Relaxed structures: F-43m BN(110) on R-3m B(11-20)

4 cells of BN(110) on 1 of B(11-20), with [1-10] along [1-10-1]; the film is strained by +0.0% and −4.1% in the plane and +0.7% along its normal. The learned potential PET-MAD placed the film on the substrate, for up to three pairs of terminations. DFT then relaxed up to 6 Å on each side of the interface, with the rest of the substrate held and the rest of the film rigid, and the same atoms of each slab alone.

The interface (128 B and 44 N atoms), relaxed in r2SCAN+rVV10:
172
Lattice="5.0373 0 0 0.2787 7.0191 0 0 0 44.8" pbc="T T F"
B 0.835 3.04 6.69
B 4.486 3.967 6.683
B 4.484 2.414 7.209
B 0.832 4.593 7.212
B 0.917 1.841 8.039
B 1.855 3.441 8.004
B 3.467 3.571 8.002
B 4.403 5.17 8.036
B 1.769 0.564 8.881
B 4.357 2.305 8.883
B 0.964 4.705 8.887
B 3.55 6.45 8.884
B 0.875 2.989 9.434
B 4.447 4.022 9.427
B 3.358 1.127 9.498
B 1.964 5.889 9.496
B 0.84 0.085 10.384
B 1.862 1.534 10.384
B 3.457 5.478 10.386
B 4.479 6.931 10.388
B 3.372 1.17 11.256
B 1.945 5.848 11.253
B 0.859 2.991 11.381
B 4.457 4.028 11.381
B 1.799 0.519 11.819
B 3.517 6.5 11.819
B 4.334 2.331 11.953
B 0.982 4.688 11.953
B 0.823 1.96 12.824
B 1.828 3.439 12.824
B 3.488 3.58 12.824
B 4.494 5.06 12.824
B 4.334 2.331 13.695
B 0.982 4.688 13.695
B 1.799 0.519 13.829
B 3.517 6.5 13.829
B 0.859 2.991 14.267
B 4.457 4.028 14.267
B 3.361 1.179 14.401
B 1.955 5.84 14.401
B 0.83 0.07 15.272
B 1.836 1.55 15.272
B 3.481 5.469 15.272
B 4.487 6.949 15.272
B 3.361 1.179 16.143
B 1.955 5.84 16.143
B 0.859 2.991 16.277
B 4.457 4.028 16.277
B 1.799 0.519 16.715
B 3.517 6.5 16.715
B 4.334 2.331 16.849
B 0.982 4.688 16.849
B 0.823 1.96 17.72
B 1.828 3.439 17.72
B 3.488 3.58 17.72
B 4.494 5.06 17.72
B 4.334 2.331 18.591
B 0.982 4.688 18.591
B 1.799 0.519 18.725
B 3.517 6.5 18.725
B 0.857 2.987 19.16
B 4.453 4.026 19.163
B 3.367 1.179 19.311
B 1.95 5.848 19.289
B 0.835 0.067 20.174
B 1.844 1.522 20.177
B 3.471 5.487 20.154
B 4.484 6.946 20.176
B 1.979 5.858 21.039
B 3.347 1.143 21.083
B 4.456 3.993 21.139
B 0.845 2.939 21.151
B 1.762 0.54 21.679
B 1.004 4.663 21.654
B 3.56 6.446 21.658
B 4.31 2.308 21.8
B 4.465 5.155 22.493
B 0.852 1.831 22.557
B 1.859 3.409 22.587
B 3.501 3.63 22.631
B 0.86 4.553 23.259
B 4.318 2.437 23.561
B 0.872 2.938 23.952
B 4.554 4.109 24.011
N 3.702 1.713 24.853
N 1.135 2.245 25.375
B 4.846 5.015 25.421
B 2.42 1.466 25.499
N 1.176 5.818 25.489
B 4.881 1.423 25.586
N 3.686 5.899 25.595
B 2.451 5.214 25.656
B 1.144 3.192 26.742
N 2.437 4.035 26.706
B 1.277 6.711 26.705
N 2.309 0.627 26.771
N 4.818 0.595 26.806
N 4.942 4.051 26.788
B 3.795 6.737 26.766
B 3.686 3.346 26.98
B 2.332 1.46 28.07
B 4.881 1.456 28.083
N 1.117 2.344 28.068
N 3.632 2.338 28.077
B 2.488 4.996 28.102
B 5.01 4.978 28.076
N 1.261 5.852 28.068
N 3.773 5.857 28.095
N 2.307 0.591 29.365
N 4.826 0.591 29.365
B 1.16 3.219 29.365
B 3.678 3.219 29.365
N 2.446 4.101 29.365
N 4.965 4.101 29.365
B 1.299 6.729 29.365
B 3.818 6.729 29.365
B 2.349 1.464 30.651
B 4.868 1.464 30.651
N 1.117 2.346 30.651
N 3.636 2.346 30.651
B 2.489 4.974 30.651
B 5.008 4.974 30.651
N 1.257 5.856 30.651
N 3.775 5.856 30.651
N 2.307 0.591 31.937
N 4.826 0.591 31.937
B 1.16 3.219 31.936
B 3.678 3.219 31.936
N 2.446 4.101 31.937
N 4.965 4.101 31.937
B 1.299 6.729 31.936
B 3.818 6.729 31.936
B 2.349 1.464 33.222
B 4.868 1.464 33.222
N 1.117 2.346 33.223
N 3.636 2.346 33.223
B 2.489 4.974 33.222
B 5.008 4.974 33.222
N 1.257 5.856 33.223
N 3.775 5.856 33.223
N 2.307 0.591 34.508
N 4.826 0.591 34.508
B 1.16 3.219 34.508
B 3.678 3.219 34.508
N 2.446 4.101 34.508
N 4.965 4.101 34.508
B 1.299 6.729 34.508
B 3.818 6.729 34.508
B 2.35 1.467 35.77
B 4.869 1.467 35.77
N 1.117 2.347 35.789
N 3.636 2.347 35.789
B 2.489 4.977 35.77
B 5.008 4.977 35.77
N 1.256 5.857 35.789
N 3.775 5.857 35.789
N 2.304 0.578 37.092
N 4.823 0.578 37.092
B 1.159 3.223 37.113
B 3.677 3.223 37.113
N 2.444 4.087 37.092
N 4.962 4.087 37.092
B 1.298 6.732 37.113
B 3.817 6.732 37.113
B 2.352 1.654 38.15
B 4.871 1.654 38.15
B 2.492 5.163 38.15
B 5.01 5.163 38.15
N 1.102 2.308 38.381
N 3.62 2.308 38.381
N 1.241 5.817 38.381
N 3.76 5.817 38.381

The strained slab of F-43m BN(110) alone (44 B and 44 N atoms), relaxed in r2SCAN+rVV10:
88
Lattice="5.0373 0 0 0.2787 7.0191 0 0 0 25.92" pbc="T T F"
N 1.139 2.136 6.51
N 3.658 2.135 6.51
N 1.28 5.644 6.514
N 3.798 5.644 6.514
B 2.388 1.474 6.733
B 4.908 1.474 6.735
B 2.53 4.983 6.739
B 5.048 4.983 6.737
N 2.343 0.409 7.798
N 4.862 0.409 7.798
B 1.197 3.053 7.772
B 3.715 3.053 7.771
N 2.483 3.916 7.802
N 5.002 3.916 7.8
B 1.336 6.566 7.773
B 3.855 6.566 7.773
B 2.388 1.296 9.118
B 4.905 1.296 9.118
N 1.157 2.175 9.106
N 3.676 2.176 9.106
B 2.527 4.806 9.119
B 5.046 4.806 9.118
N 1.298 5.685 9.105
N 3.816 5.685 9.106
N 2.346 0.416 10.388
N 4.865 0.416 10.388
B 1.199 3.044 10.388
B 3.718 3.044 10.388
N 2.485 3.926 10.388
N 5.004 3.926 10.388
B 1.338 6.553 10.388
B 3.857 6.553 10.388
B 2.389 1.289 11.674
B 4.907 1.289 11.674
N 1.156 2.171 11.674
N 3.675 2.171 11.674
B 2.528 4.799 11.674
B 5.047 4.799 11.674
N 1.296 5.68 11.674
N 3.814 5.68 11.674
N 2.346 0.416 12.96
N 4.865 0.416 12.96
B 1.199 3.044 12.96
B 3.718 3.044 12.96
N 2.485 3.926 12.96
N 5.004 3.926 12.96
B 1.338 6.553 12.96
B 3.857 6.553 12.96
B 2.389 1.289 14.246
B 4.907 1.289 14.246
N 1.156 2.171 14.246
N 3.675 2.171 14.246
B 2.528 4.799 14.246
B 5.047 4.799 14.246
N 1.296 5.68 14.246
N 3.814 5.68 14.246
N 2.346 0.416 15.532
N 4.865 0.416 15.532
B 1.199 3.044 15.532
B 3.718 3.044 15.532
N 2.485 3.926 15.532
N 5.004 3.926 15.532
B 1.338 6.553 15.532
B 3.857 6.553 15.532
B 2.389 1.292 16.794
B 4.908 1.292 16.794
N 1.156 2.172 16.813
N 3.675 2.172 16.813
B 2.528 4.801 16.794
B 5.047 4.801 16.794
N 1.296 5.681 16.813
N 3.814 5.681 16.813
N 2.343 0.402 18.116
N 4.862 0.402 18.116
B 1.198 3.047 18.137
B 3.717 3.047 18.137
N 2.483 3.912 18.116
N 5.001 3.912 18.116
B 1.337 6.557 18.137
B 3.856 6.557 18.137
B 2.391 1.478 19.173
B 4.91 1.478 19.173
B 2.531 4.988 19.173
B 5.049 4.988 19.173
N 1.141 2.132 19.404
N 3.66 2.132 19.404
N 1.28 5.642 19.404
N 3.799 5.642 19.404
